Relaxed structures: P4mm PbTiO3(100) on R-3m NaTmS2(10-14)

2 cells of PbTiO3(100) on 1 of NaTmS2(10-14), with [010] along [1-210]; the film is strained by +0.0% and −3.9% in the plane and +1.7% along its normal. The learned potential PET-MAD placed the film on the substrate, for up to three pairs of terminations. DFT then relaxed up to 6 Å on each side of the interface, with the rest of the substrate held and the rest of the film rigid, and the same atoms of each slab alone.

The interface (7 Na, 30 O, 10 Pb, 14 S, 10 Ti and 7 Tm atoms), relaxed in r2SCAN+rVV10:
78
Lattice="3.896 0 0 0 7.9459 0 0 0 50.4" pbc="T T F"
S 1.951 6.443 6.702
Na 0.003 4.378 6.832
S 1.949 2.208 6.913
Tm 0.001 0.276 7
S 0 0.431 9.649
Tm 1.948 2.361 9.647
Na 1.947 6.289 9.641
S 3.895 4.237 9.74
S 1.948 2.413 12.416
Na 0 0.305 12.499
Tm 0 4.278 12.499
S 1.948 6.143 12.583
S 0 4.323 15.197
Na 1.948 2.215 15.28
Tm 1.948 6.188 15.28
S 0 0.107 15.364
S 1.948 6.233 17.978
Tm 0 0.152 18.062
S 1.948 2.018 18.145
Na 0 4.125 18.062
S 3.896 0.194 20.744
Tm 1.948 2.096 20.827
Na 1.948 5.978 20.785
S 3.895 3.885 21.134
S 1.95 1.971 23.513
S 1.945 5.753 23.535
Na 3.893 7.853 23.6
Tm 3.889 3.906 24.194
O 1.954 3.82 25.784
O 0.004 1.994 25.908
Ti 1.919 1.965 25.946
O 0.001 5.633 25.9
Ti 1.942 6.027 25.898
O 1.951 7.821 25.974
Pb 3.874 0.152 27.923
O 1.953 1.817 27.903
Pb 3.882 4.135 27.891
O 1.95 5.733 27.906
O 1.949 7.793 29.838
O 3.895 1.773 29.874
Ti 1.94 2.032 29.877
O 1.947 3.819 29.891
O 3.894 5.769 29.877
Ti 1.941 5.992 29.859
Pb 3.891 0.201 31.846
O 1.946 1.769 31.844
Pb 3.891 4.173 31.846
O 1.946 5.742 31.844
O 3.894 1.756 33.822
Ti 1.945 2.034 33.824
O 1.946 3.8 33.825
O 3.894 5.729 33.822
Ti 1.945 6.007 33.824
O 1.946 7.773 33.825
Pb 3.891 0.201 35.806
O 1.946 1.769 35.805
Pb 3.891 4.173 35.806
O 1.946 5.742 35.805
O 3.894 1.756 37.783
Ti 1.945 2.034 37.785
O 1.946 3.8 37.786
O 3.894 5.729 37.783
Ti 1.945 6.007 37.785
O 1.946 7.773 37.786
Pb 0.004 0.191 39.723
O 1.942 1.767 39.743
Pb 0.004 4.164 39.723
O 1.942 5.74 39.743
O 1.935 3.821 41.745
O 1.935 7.794 41.745
O 3.891 1.743 41.754
Ti 1.951 2.035 41.772
O 3.891 5.716 41.754
Ti 1.951 6.009 41.772
Pb 0.014 0.35 43.635
O 1.942 1.746 43.644
Pb 0.014 4.323 43.635
O 1.942 5.719 43.644

The strained slab of P4mm PbTiO3(100) alone (30 O, 10 Pb and 10 Ti atoms), relaxed in r2SCAN+rVV10:
50
Lattice="3.896 0 0 0 7.9459 0 0 0 32" pbc="T T F"
O 0.015 5.786 7.13
O 1.967 7.821 7.119
O 0.02 1.839 7.218
O 1.964 3.789 7.248
Ti 1.897 1.945 7.341
Ti 1.937 6.045 7.301
Pb 3.874 4.035 8.825
O 1.959 5.887 9.122
Pb 3.865 0.077 9.188
O 1.953 1.782 9.17
O 3.895 1.789 11.143
O 1.949 3.841 11.133
O 1.951 7.796 11.126
Ti 1.939 2.066 11.169
O 0.004 5.807 11.156
Ti 1.926 5.991 11.156
Pb 3.891 0.216 13.105
O 1.946 1.785 13.103
Pb 3.891 4.189 13.105
O 1.946 5.758 13.103
O 3.894 1.772 15.082
Ti 1.945 2.049 15.083
O 1.946 3.815 15.084
O 3.894 5.745 15.082
Ti 1.945 6.022 15.083
O 1.946 7.788 15.084
Pb 3.891 0.216 17.065
O 1.946 1.785 17.064
Pb 3.891 4.189 17.065
O 1.946 5.758 17.064
O 3.894 1.772 19.042
Ti 1.945 2.049 19.044
O 1.946 3.815 19.045
O 3.894 5.745 19.042
Ti 1.945 6.022 19.044
O 1.946 7.788 19.045
Pb 0.004 0.207 20.982
O 1.942 1.783 21.002
Pb 0.004 4.18 20.982
O 1.942 5.756 21.002
O 3.891 1.758 23.013
Ti 1.951 2.051 23.031
O 1.935 3.837 23.004
O 3.891 5.731 23.013
Ti 1.951 6.024 23.031
O 1.935 7.81 23.004
Pb 0.014 0.366 24.894
O 1.942 1.762 24.902
Pb 0.014 4.339 24.894
O 1.942 5.735 24.902

The interface (7 Na, 30 O, 10 Pb, 14 S, 10 Ti and 7 Tm atoms), relaxed in r2SCAN+rVV10:
78
Lattice="3.896 0 0 0 7.9459 0 0 0 50.4" pbc="T T F"
S 1.951 6.443 6.509
Na 0.003 4.378 6.639
S 1.949 2.208 6.72
Tm 0.001 0.276 6.807
Na 1.947 6.289 9.448
S 0 0.431 9.456
Tm 1.948 2.361 9.454
S 3.895 4.237 9.546
S 1.948 2.413 12.223
Na 0 0.305 12.306
Tm 0 4.278 12.306
S 1.948 6.143 12.389
S 0 4.323 15.004
Na 1.948 2.215 15.087
Tm 1.948 6.188 15.087
S 0 0.107 15.171
S 1.948 6.233 17.785
Tm 0 0.152 17.868
Na 0 4.125 17.868
S 1.948 2.018 17.952
S 3.895 0.216 20.579
Tm 1.948 2.094 20.643
Na 1.948 6.023 20.614
S 3.895 3.918 20.811
S 1.946 2.129 23.381
S 1.946 5.854 23.395
Na 3.895 0.003 23.52
Tm 3.894 4.035 23.643
O 3.891 4.172 25.863
O 3.892 0.183 26.142
Pb 1.948 1.814 26.232
Pb 1.949 5.871 26.159
O 3.892 2.137 28.032
Ti 0.001 3.943 28.036
O 1.944 4.112 27.982
Ti 3.895 7.886 28.008
O 1.945 0.16 28.131
O 3.892 6.06 28.059
Pb 1.946 1.778 30.041
O 3.893 4.149 29.989
Pb 1.947 5.797 30.028
O 3.893 0.192 30.052
O 1.945 0.21 31.984
O 3.894 2.14 31.987
Ti 3.893 3.906 31.986
O 1.945 4.183 31.984
O 3.894 6.113 31.987
Ti 3.893 7.879 31.986
O 3.893 0.197 33.967
Pb 1.943 1.766 33.968
O 3.893 4.17 33.967
Pb 1.943 5.739 33.968
O 1.945 0.21 35.945
O 3.894 2.14 35.948
Ti 3.893 3.906 35.947
O 1.945 4.183 35.945
O 3.894 6.113 35.948
Ti 3.893 7.879 35.947
O 3.893 0.197 37.927
Pb 1.943 1.766 37.929
O 3.893 4.17 37.927
Pb 1.943 5.739 37.929
O 1.949 0.184 39.88
O 0 2.128 39.897
Ti 3.884 3.91 39.863
O 1.949 4.157 39.88
O 0 6.101 39.897
Ti 3.884 7.883 39.863
O 0.001 0.145 41.872
O 0.001 4.118 41.872
Pb 1.935 1.863 42.005
Pb 1.935 5.836 42.005
Ti 3.885 3.923 43.699
Ti 3.885 7.896 43.699
O 0.002 2.132 43.832
O 0.002 6.105 43.832
O 1.951 0.153 43.852
O 1.951 4.126 43.852

The strained slab of P4mm PbTiO3(100) alone (30 O, 10 Pb and 10 Ti atoms), relaxed in r2SCAN+rVV10:
50
Lattice="3.896 0 0 0 7.9459 0 0 0 32" pbc="T T F"
O 3.89 0.221 7.134
Pb 1.946 1.629 7.147
O 3.889 4.195 7.134
Pb 1.942 5.602 7.147
O 1.942 0.232 9.03
O 3.888 2.124 9.027
Ti 3.89 3.918 9.006
O 1.941 4.205 9.03
O 3.889 6.097 9.026
Ti 3.891 7.891 9.006
O 3.89 0.204 11.04
O 3.89 4.177 11.04
Pb 1.943 1.789 11.061
Pb 1.942 5.762 11.061
O 1.943 0.221 12.996
O 3.891 2.151 12.999
Ti 3.89 3.916 12.998
O 1.943 4.194 12.996
O 3.891 6.124 12.999
Ti 3.89 7.889 12.998
O 3.891 0.208 14.979
Pb 1.94 1.777 14.98
O 3.891 4.181 14.979
Pb 1.94 5.75 14.98
O 1.943 0.221 16.957
O 3.891 2.151 16.96
Ti 3.89 3.916 16.959
O 1.943 4.194 16.957
O 3.891 6.124 16.96
Ti 3.89 7.889 16.959
O 3.891 0.208 18.939
Pb 1.94 1.777 18.941
O 3.891 4.181 18.939
Pb 1.94 5.75 18.941
O 1.946 0.195 20.892
O 3.893 2.139 20.909
Ti 3.881 3.92 20.875
O 1.946 4.168 20.892
O 3.893 6.112 20.909
Ti 3.881 7.893 20.875
O 3.894 0.156 22.884
O 3.894 4.129 22.884
Pb 1.932 1.874 23.017
Pb 1.932 5.846 23.017
Ti 3.882 3.934 24.711
Ti 3.882 7.907 24.711
O 3.895 2.143 24.844
O 3.895 6.116 24.844
O 1.949 0.163 24.864
O 1.949 4.136 24.864
